Relaxed crystal structures

LuRuH3 (Cmcm), relaxed in r2SCAN:
{"group": "Cmcm", "cell": {"a": 3.461, "b": 11.504, "c": 4.782}, "sites": [["Lu", "4c", 0, 0.1319, 0.25], ["Ru", "4c", 0, 0.4153, 0.25], ["H", "4c", 0, 0.9347, 0.25], ["H", "8f", 0, 0.3095, 0.006]]}

LuGaO3 (P63cm), relaxed in r2SCAN:
{"group": "P6_3cm", "cell": {"a": 5.952, "c": 11.633}, "sites": [["Lu", "2a", 0, 0, 0], ["Lu", "4b", "1/3", "2/3", 0.0425], ["Ga", "6c", 0.3342, 0, 0.2751], ["O", "2a", 0, 0, 0.2988], ["O", "4b", "1/3", "2/3", 0.255], ["O", "6c", 0.3047, 0, 0.112], ["O", "6c", 0.3616, 0, 0.4369]]}

LuScO3 (P63cm), relaxed in r2SCAN:
{"group": "P6_3cm", "cell": {"a": 6.093, "c": 12.108}, "sites": [["Lu", "2a", 0, 0, 0], ["Lu", "4b", "1/3", "2/3", 0.0394], ["Sc", "6c", 0.3336, 0, 0.2731], ["O", "2a", 0, 0, 0.3012], ["O", "4b", "1/3", "2/3", 0.251], ["O", "6c", 0.3056, 0, 0.1042], ["O", "6c", 0.362, 0, 0.4404]]}

LuBiO3 (R3c), relaxed in r2SCAN:
{"group": "R3c", "cell": {"a": 5.959, "c": 14.893}, "sites": [["Lu", "6a", 0, 0, 0], ["Bi", "6a", 0, 0, 0.2129], ["O", "18b", 0.0375, 0.4218, 0.2751]]}

LaLuS3 (Pnma), relaxed in r2SCAN:
{"group": "Pnma", "cell": {"a": 7.345, "b": 9.891, "c": 6.728}, "sites": [["La", "4c", 0.0912, 0.25, 0.4663], ["Lu", "4a", 0, 0, 0], ["S", "4c", 0.4537, 0.25, 0.6335], ["S", "8d", 0.1887, 0.5662, 0.6805]]}

PrLuSe3 (Cmcm), relaxed in r2SCAN:
{"group": "Cmcm", "cell": {"a": 4.041, "b": 13.123, "c": 9.97}, "sites": [["Pr", "4c", 0, 0.2522, 0.25], ["Lu", "4a", 0, 0, 0], ["Se", "4c", 0, 0.9151, 0.25], ["Se", "8f", 0, 0.3576, 0.5616]]}

LuBiS3 (R3c), relaxed in r2SCAN:
{"group": "R3c", "cell": {"a": 6.958, "c": 18.35}, "sites": [["Lu", "6a", 0, 0, 0], ["Bi", "6a", 0, 0, 0.1993], ["S", "18b", 0.0224, 0.3841, 0.2631]]}
